Relaxed structures: P4/mmm FeNi(001) on Amm2 KNbO3(100)

5 cells of FeNi(001) on 2 of KNbO3(100), with [2-10] along [010]; the film is strained by +2.1% and +1.8% in the plane and −2.1% along its normal. The learned potential PET-MAD placed the film on the substrate, for up to three pairs of terminations. DFT then relaxed up to 6 Å on each side of the interface, with the rest of the substrate held and the rest of the film rigid, and the same atoms of each slab alone.

The interface (20 Fe, 10 K, 10 Nb, 20 Ni and 30 O atoms), relaxed in r2SCAN+rVV10:
90
Lattice="-4.0121 4.025 0 -4.038 -4.025 0 0 0 48" pbc="T T F"
K -3.964 0.061 6.949
O -5.939 2.098 7.046
Nb -2.054 -2.048 8.8
O -4.005 -1.91 8.921
O -5.933 0.022 8.925
O -1.949 0.147 8.941
O -3.867 2.069 8.941
Nb -2.005 2.011 9.213
K -8.046 0.001 11.008
K -4.016 0.008 11.035
O -5.977 -1.949 11.054
O -5.964 2.078 11.112
Nb -2.086 -2.08 13.055
O -3.967 -1.966 13.055
O -5.991 0.064 13.055
O -1.966 0.064 13.055
Nb -2.074 1.945 13.055
O -3.954 2.059 13.055
O -5.982 -1.951 15.037
O -1.957 -1.951 15.037
K -4.038 -0.013 15.037
K -0.013 -0.013 15.037
Nb -2.086 -2.08 17.02
O -3.967 -1.966 17.02
O -5.991 0.064 17.02
O -1.966 0.064 17.02
Nb -2.074 1.945 17.02
O -3.954 2.059 17.02
O -5.982 -1.951 19.003
O -1.957 -1.951 19.003
K -4.038 -0.013 19.003
K -0.013 -0.013 19.003
Nb -2.086 -2.08 20.985
O -3.967 -1.966 20.985
O -5.991 0.064 20.985
O -1.966 0.064 20.985
Nb -2.074 1.945 20.985
O -3.954 2.059 20.985
O -5.989 -1.96 22.991
K -4.031 -0.01 23.02
O -5.976 2.065 22.985
K -4.013 4.022 22.979
Nb -6.049 1.989 24.836
O -3.908 -1.955 25.04
O -1.926 0.037 25.022
O -5.974 0.119 25.04
O -3.979 2.1 25.019
Nb -2.055 1.959 25.099
K -8 0.043 26.755
O -6.014 -1.986 26.98
Fe -2.078 1.863 28.872
Fe -2.872 -0.527 29.226
Fe -5.23 0.302 29.252
Fe -4.5 2.598 29.373
Fe -3.68 -2.907 29.472
Ni -6.867 -0.575 30.939
Ni -4.516 -1.321 30.959
Ni -1.292 0.288 30.951
Ni -3.628 1.062 30.966
Ni -6.078 1.883 31.008
Fe -3.687 -2.966 32.71
Fe -2.878 -0.547 32.729
Fe -5.279 0.274 32.724
Fe -2.052 1.877 32.729
Fe -4.459 2.693 32.712
Ni -4.481 -1.345 34.452
Ni -6.894 -0.54 34.452
Ni -1.256 0.265 34.452
Ni -3.668 1.07 34.452
Ni -6.081 1.875 34.452
Fe -3.681 -2.955 36.183
Fe -2.869 -0.54 36.183
Fe -5.281 0.265 36.183
Fe -2.056 1.875 36.183
Fe -4.468 2.68 36.183
Ni -4.481 -1.345 37.913
Ni -6.894 -0.54 37.913
Ni -1.256 0.265 37.913
Ni -3.668 1.07 37.913
Ni -6.081 1.875 37.913
Fe -3.681 -2.955 39.644
Fe -2.869 -0.54 39.644
Fe -5.281 0.265 39.644
Fe -2.056 1.875 39.644
Fe -4.468 2.68 39.644
Ni -4.481 -1.345 41.375
Ni -6.894 -0.54 41.375
Ni -1.256 0.265 41.375
Ni -3.668 1.07 41.375
Ni -6.081 1.875 41.375

The slab of Amm2 KNbO3(100) alone (10 K, 10 Nb and 30 O atoms), relaxed in r2SCAN+rVV10:
50
Lattice="-4.0121 4.025 0 -4.038 -4.025 0 0 0 33.6" pbc="T T F"
K -3.964 0.061 6.729
O -5.939 2.098 6.826
Nb -2.054 -2.048 8.58
O -4.005 -1.91 8.701
O -5.933 0.022 8.705
O -1.949 0.147 8.72
O -3.867 2.069 8.721
Nb -2.005 2.011 8.992
O -5.977 -1.949 10.834
K -8.046 0.001 10.787
K -4.016 0.008 10.814
O -5.964 2.078 10.891
Nb -2.086 -2.08 12.834
O -3.967 -1.966 12.834
O -5.991 0.064 12.834
O -1.966 0.064 12.834
Nb -2.074 1.945 12.834
O -3.954 2.059 12.834
O -5.982 -1.951 14.817
O -1.957 -1.951 14.817
K -4.038 -0.013 14.817
K -0.013 -0.013 14.817
Nb -2.086 -2.08 16.8
O -3.967 -1.966 16.8
O -5.991 0.064 16.8
O -1.966 0.064 16.8
Nb -2.074 1.945 16.8
O -3.954 2.059 16.8
O -5.982 -1.951 18.782
O -1.957 -1.951 18.782
K -4.038 -0.013 18.782
K -0.013 -0.013 18.782
Nb -2.086 -2.08 20.765
O -3.967 -1.966 20.765
O -5.991 0.064 20.765
O -1.966 0.064 20.765
Nb -2.074 1.945 20.765
O -3.954 2.059 20.765
O -5.979 -1.948 22.727
K -4.032 -4.018 22.783
O -1.958 -1.952 22.77
K -4.025 0 22.811
Nb -2.016 -2.009 24.607
O -3.886 -1.953 24.879
O -1.906 0.022 24.899
O -5.977 0.145 24.88
O -3.996 2.119 24.899
Nb -2.034 1.985 25.001
K -3.978 -3.964 26.834
O -5.955 -1.925 26.759

The strained slab of P4/mmm FeNi(001) alone (20 Fe and 20 Ni atoms), relaxed in r2SCAN+rVV10:
40
Lattice="-4.0121 4.025 0 -4.038 -4.025 0 0 0 25.6" pbc="T T F"
Fe -3.654 -3.032 6.751
Fe -2.841 -0.617 6.751
Fe -5.253 0.188 6.751
Fe -2.028 1.798 6.751
Fe -4.441 2.603 6.751
Ni -4.453 -1.422 8.463
Ni -6.866 -0.617 8.463
Ni -1.228 0.188 8.463
Ni -3.641 0.993 8.463
Ni -6.053 1.798 8.463
Fe -3.654 -3.032 10.206
Fe -2.841 -0.617 10.206
Fe -5.253 0.188 10.206
Fe -2.028 1.798 10.206
Fe -4.441 2.603 10.206
Ni -4.453 -1.422 11.935
Ni -6.866 -0.617 11.935
Ni -1.228 0.188 11.935
Ni -3.641 0.993 11.935
Ni -6.053 1.798 11.935
Fe -3.654 -3.032 13.665
Fe -2.841 -0.617 13.665
Fe -5.253 0.188 13.665
Fe -2.028 1.798 13.665
Fe -4.44 2.603 13.665
Ni -4.453 -1.422 15.396
Ni -6.866 -0.617 15.396
Ni -1.228 0.188 15.396
Ni -3.641 0.993 15.396
Ni -6.053 1.798 15.396
Fe -3.654 -3.032 17.127
Fe -2.841 -0.617 17.127
Fe -5.253 0.188 17.127
Fe -2.028 1.798 17.127
Fe -4.44 2.603 17.127
Ni -4.453 -1.422 18.857
Ni -6.866 -0.617 18.857
Ni -1.228 0.188 18.857
Ni -3.641 0.993 18.857
Ni -6.053 1.798 18.857

The interface (20 Fe, 10 K, 10 Nb, 20 Ni and 30 O atoms), relaxed in r2SCAN+rVV10:
90
Lattice="-4.0121 4.025 0 -4.038 -4.025 0 0 0 48" pbc="T T F"
K -3.964 0.061 6.9
O -5.939 2.098 6.997
Nb -2.054 -2.048 8.751
O -4.005 -1.91 8.872
O -5.933 0.022 8.876
O -1.949 0.147 8.892
O -3.867 2.069 8.892
Nb -2.005 2.011 9.164
O -5.977 -1.949 11.005
K -8.046 0.001 10.959
K -4.016 0.008 10.986
O -5.964 2.078 11.063
Nb -2.086 -2.08 13.006
O -3.967 -1.966 13.006
O -5.991 0.064 13.006
O -1.966 0.064 13.006
Nb -2.074 1.945 13.006
O -3.954 2.059 13.006
O -5.982 -1.951 14.988
O -1.957 -1.951 14.988
K -4.038 -0.013 14.988
K -0.013 -0.013 14.988
Nb -2.086 -2.08 16.971
O -3.967 -1.966 16.971
O -5.991 0.064 16.971
O -1.966 0.064 16.971
Nb -2.074 1.945 16.971
O -3.954 2.059 16.971
O -5.982 -1.951 18.954
O -1.957 -1.951 18.954
K -4.038 -0.013 18.954
K -0.013 -0.013 18.954
Nb -2.086 -2.08 20.936
O -3.967 -1.966 20.936
O -5.991 0.064 20.936
O -1.966 0.064 20.936
Nb -2.074 1.945 20.936
O -3.954 2.059 20.936
O -5.981 -1.953 22.913
K -8.045 0.002 22.928
O -5.966 2.068 22.928
K -4.023 -0.002 22.974
Nb -6.033 2.004 24.776
O -3.895 -1.955 24.979
O -1.92 0.03 24.977
O -5.968 0.127 24.99
O -3.978 2.1 24.986
Nb -2.036 1.976 25.085
K -7.995 0.052 26.697
O -5.956 -1.969 26.912
Ni -5.852 -1.981 28.832
Ni -3.349 -2.771 29.148
Ni -2.617 -0.439 29.055
Ni -5 0.458 29.051
Ni -4.257 2.795 29.154
Fe -4.254 -1.18 30.695
Fe -6.61 -0.433 30.695
Fe -1.005 0.464 30.682
Fe -3.363 1.201 30.699
Fe -5.812 2.023 30.766
Ni -3.42 -2.81 32.436
Ni -2.6 -0.386 32.449
Ni -4.193 2.834 32.437
Ni -5.825 -2.001 32.462
Ni -5.01 0.409 32.452
Fe -4.212 -1.196 34.17
Fe -6.624 -0.391 34.17
Fe -0.987 0.414 34.17
Fe -3.399 1.219 34.17
Fe -5.812 2.024 34.17
Ni -3.412 -2.806 35.901
Ni -5.825 -2.001 35.901
Ni -2.599 -0.391 35.901
Ni -5.012 0.414 35.901
Ni -4.199 2.829 35.901
Fe -4.212 -1.196 37.632
Fe -6.624 -0.391 37.632
Fe -0.987 0.414 37.632
Fe -3.399 1.219 37.632
Fe -5.812 2.024 37.632
Ni -3.412 -2.806 39.362
Ni -5.825 -2.001 39.362
Ni -2.599 -0.391 39.362
Ni -5.012 0.414 39.362
Ni -4.199 2.829 39.362
Fe -4.212 -1.196 41.093
Fe -6.624 -0.391 41.093
Fe -0.987 0.414 41.093
Fe -3.399 1.219 41.093
Fe -5.812 2.024 41.093

The strained slab of P4/mmm FeNi(001) alone (20 Fe and 20 Ni atoms), relaxed in r2SCAN+rVV10:
40
Lattice="-4.0121 4.025 0 -4.038 -4.025 0 0 0 25.6" pbc="T T F"
Ni -3.405 -2.808 6.812
Ni -5.817 -2.003 6.812
Ni -2.592 -0.393 6.812
Ni -5.004 0.412 6.812
Ni -4.191 2.827 6.812
Fe -4.204 -1.198 8.459
Fe -6.617 -0.393 8.459
Fe -0.979 0.412 8.459
Fe -3.392 1.217 8.459
Fe -5.804 2.022 8.459
Ni -3.405 -2.808 10.207
Ni -5.817 -2.003 10.207
Ni -2.592 -0.393 10.207
Ni -5.004 0.412 10.207
Ni -4.191 2.827 10.207
Fe -4.204 -1.198 11.935
Fe -6.617 -0.393 11.935
Fe -0.979 0.412 11.935
Fe -3.392 1.217 11.935
Fe -5.804 2.022 11.935
Ni -3.405 -2.808 13.665
Ni -5.817 -2.003 13.665
Ni -2.592 -0.393 13.665
Ni -5.004 0.412 13.665
Ni -4.191 2.827 13.665
Fe -4.204 -1.198 15.396
Fe -6.617 -0.393 15.396
Fe -0.979 0.412 15.396
Fe -3.392 1.217 15.396
Fe -5.804 2.022 15.396
Ni -3.405 -2.808 17.127
Ni -5.817 -2.003 17.127
Ni -2.592 -0.393 17.127
Ni -5.004 0.412 17.127
Ni -4.191 2.827 17.127
Fe -4.204 -1.198 18.857
Fe -6.617 -0.393 18.857
Fe -0.979 0.412 18.857
Fe -3.392 1.217 18.857
Fe -5.804 2.022 18.857
